Relaxed structures from a DFT study of these cases:
- a Si dangling bond (backed by three O) with added F near the interface of SiO2 on Si(110)
- a Si dangling bond (backed by three O) near the interface of SiO2 on Si(110)

They can include metastable forms and reference structures, such as a clean host or a free molecule. Learned potentials proposed many of the starting structures, and made any amorphous part.

A periodic cell (FH6O73Si152, charge -1), relaxed in HSE06:
232
Lattice="10.8886 0 0 0 11.5491 0 -0.1241 0.8352 31.0585" pbc="T T T"
Si 1.521 4.136 0.556
Si 1.502 0.349 0.65
Si 7.913 2.197 0.664
Si 2.859 6.087 0.702
Si 7.942 6.124 0.652
Si 1.433 7.934 0.682
Si 2.72 9.901 0.738
Si 2.898 2.239 0.803
Si 8.039 9.959 0.811
Si 6.609 0.25 0.856
Si 6.663 4.171 0.876
Si 6.66 8.068 0.878
Si 0.019 4.146 2.449
Si 0.002 0.324 2.515
Si 9.496 2.229 2.459
Si 9.507 6.069 2.46
Si 10.869 7.988 2.554
Si 9.527 9.937 2.619
Si 4.066 6.067 2.717
Si 3.985 9.91 2.722
Si 5.336 0.276 2.789
Si 4.051 2.237 2.816
Si 5.397 4.149 2.81
Si 5.37 8.02 2.801
Si 1.285 0.302 4.521
Si 8.18 2.217 4.467
Si 1.277 4.149 4.484
Si 8.184 6.064 4.468
Si 1.286 7.985 4.533
Si 6.815 0.291 4.59
Si 2.626 2.228 4.634
Si 6.834 4.143 4.618
Si 2.643 6.065 4.567
Si 6.826 7.991 4.611
Si 2.624 9.917 4.598
Si 8.177 9.92 4.561
Si 9.495 2.21 6.429
Si 10.844 4.14 6.433
Si 9.492 6.064 6.434
Si 5.418 0.289 6.484
Si 10.849 0.289 6.464
Si 4.053 2.217 6.5
Si 5.426 4.138 6.5
Si 4.052 6.057 6.463
Si 5.42 7.983 6.498
Si 10.85 7.982 6.475
Si 4.051 9.911 6.477
Si 9.503 9.91 6.492
Si 1.343 0.28 8.379
Si 6.77 0.28 8.402
Si 2.699 2.208 8.411
Si 8.13 2.206 8.356
Si 1.335 4.131 8.355
Si 6.773 4.131 8.417
Si 2.703 6.053 8.387
Si 8.128 6.058 8.362
Si 1.343 7.976 8.388
Si 6.767 7.979 8.423
Si 2.704 9.902 8.406
Si 8.129 9.903 8.399
Si 4.055 2.199 10.329
Si 9.502 2.196 10.271
Si -0.03 4.127 10.274
Si 5.416 4.124 10.335
Si 4.059 6.049 10.312
Si 9.5 6.053 10.277
Si -0.018 7.971 10.313
Si 5.419 7.974 10.35
Si 4.056 9.895 10.336
Si 9.508 9.893 10.305
Si -0.025 11.82 10.297
Si 5.414 11.821 10.32
Si 2.678 2.191 12.23
Si 8.141 2.188 12.192
Si 1.33 4.125 12.198
Si 6.788 4.119 12.242
Si 2.699 6.045 12.225
Si 8.147 6.045 12.205
Si 8.161 9.887 12.23
Si 1.331 11.807 12.226
Si 6.79 11.802 12.222
Si 1.335 7.967 12.251
Si 6.788 7.975 12.27
Si 2.697 9.89 12.26
Si 4.073 2.171 14.117
Si 9.524 2.178 14.086
Si -0.024 4.109 14.117
Si 9.501 6.042 14.122
Si 4.086 6.054 14.126
Si 5.418 11.807 14.128
Si 5.415 4.099 14.157
Si -0.018 7.955 14.186
Si 5.421 7.978 14.2
Si 4.04 9.885 14.204
Si 9.506 9.874 14.161
Si -0.019 11.803 14.152
Si 1.465 4.085 15.94
Si 8.218 2.182 16.016
Si 2.726 6.041 16.023
Si 8.078 6.029 15.989
Si 8.082 9.886 16.036
Si 6.792 11.836 16.026
Si 2.783 2.149 16.059
Si 6.791 4.072 16.061
Si 2.661 9.867 16.141
Si 1.335 11.83 16.082
Si 1.296 7.935 16.153
Si 6.713 7.965 16.178
Si 0.181 4.174 17.841
Si 9.5 5.909 17.817
Si 9.647 2.306 17.915
Si 9.424 9.942 17.937
Si 5.447 11.754 17.949
Si 4.14 2.155 18.001
Si 5.494 4.075 18.043
Si 4.049 5.942 17.961
Si 10.675 7.937 18.004
Si -0.036 11.798 18.013
Si 5.292 7.902 18.141
Si 3.991 9.93 18.107
O 8.604 2.728 19.109
O 8.614 5.468 19.136
H 3.229 2.146 19.181
O 1.014 4.323 19.261
O 3.098 5.916 19.292
O 8.547 10.079 19.321
O 0.889 11.583 19.348
O 6.407 11.621 19.265
O 6.414 4.095 19.411
O 3.135 10.239 19.481
O 6.088 7.629 19.566
Si 8.003 4.093 19.758
Si 1.909 5.308 20.196
Si 7.419 10.807 20.221
Si 0.288 7.91 20.296
Si 1.795 10.644 20.316
O 1.07 9.261 20.712
O 1.049 6.551 20.752
H 9.858 7.928 20.947
Si 6.134 8.125 21.107
O 6.681 9.644 21.056
O 8.018 11.891 21.235
O 8.397 4.044 21.287
O 2.505 4.489 21.427
O 2.038 11.456 21.661
O 4.657 8.175 21.774
O 7.02 7.143 22.048
O 3.18 2.085 22.316
O 4.946 4.029 22.358
Si 3.365 3.674 22.501
Si 7.613 0.846 22.726
O 6.41 1.926 22.719
Si 8.822 4.45 22.802
O 9.191 6.054 22.828
Si 2.089 1.009 22.856
O 0.729 1.792 23.147
Si 8.129 7.192 23.259
O 8.861 1.493 23.41
Si 6.059 3.367 23.354
O 10.032 3.627 23.386
Si 4.479 8.337 23.381
O 8.448 8.793 23.387
O 7.055 11.111 23.51
O 7.384 4.253 23.572
O 3.301 9.35 23.732
O 2.919 4.028 24.026
O 4.087 6.886 23.996
O 5.878 8.869 24.003
Si 10.255 2.036 24.076
Si 7.287 9.666 24.139
O 2.621 11.805 24.195
O 0.88 9.809 24.61
Si 2.409 10.28 24.712
H 0.235 10.536 24.678
O 5.317 3.248 24.806
O 7.811 6.838 24.83
F 10.488 12.056 24.814
Si 3.88 3.794 25.312
Si 3.577 6.698 25.522
O 10.136 2.652 25.632
O 1.979 6.941 25.635
O 7.653 9.898 25.698
O 10.244 7.175 25.974
O 3.993 5.231 26.058
Si 8.766 6.515 26.099
O 8.976 4.934 26.222
O 2.938 10.086 26.248
H 6.708 12.227 26.207
O 3.242 2.708 26.31
O 4.333 7.83 26.381
Si 0.787 7.09 26.706
Si 6.827 10.861 26.714
Si 9.45 3.494 26.772
O 5.384 10.217 26.944
Si 4.095 9.288 27.035
O 8.06 7.106 27.436
O 8.128 2.829 27.472
O 1.371 1.353 27.631
Si 2.636 2.338 27.74
O 0.88 5.851 27.727
O 1.039 8.368 27.66
O 10.445 3.678 28.055
O 7.522 10.878 28.176
O 9.874 12.055 28.41
O 2.163 3.69 28.502
O 9.717 9.45 28.533
O 3.737 1.559 28.645
Si 0.786 4.534 28.619
O 3.869 8.947 28.614
Si 7.46 3.403 28.816
O 7.382 5 28.783
Si 7.393 6.597 28.8
Si 0.396 9.215 28.848
Si 0.548 12.156 28.788
O 5.932 2.904 28.924
O 5.877 7.157 28.911
Si 8.94 10.821 28.885
O 1.133 10.653 28.959
Si 4.733 8.038 29.635
Si 4.794 2.113 29.722
O 8.298 2.957 30.148
O 8.267 7.046 30.111
O 0.674 1.351 30.227
O 0.574 4.913 30.186
O 0.523 8.531 30.311
O 3.725 7.055 30.443
O 8.79 10.889 30.491
O 5.5 0.94 30.584
O 3.992 3.076 30.747
O 5.483 9.023 30.675
H 3.542 10.74 30.661
H 5.562 5.061 30.821
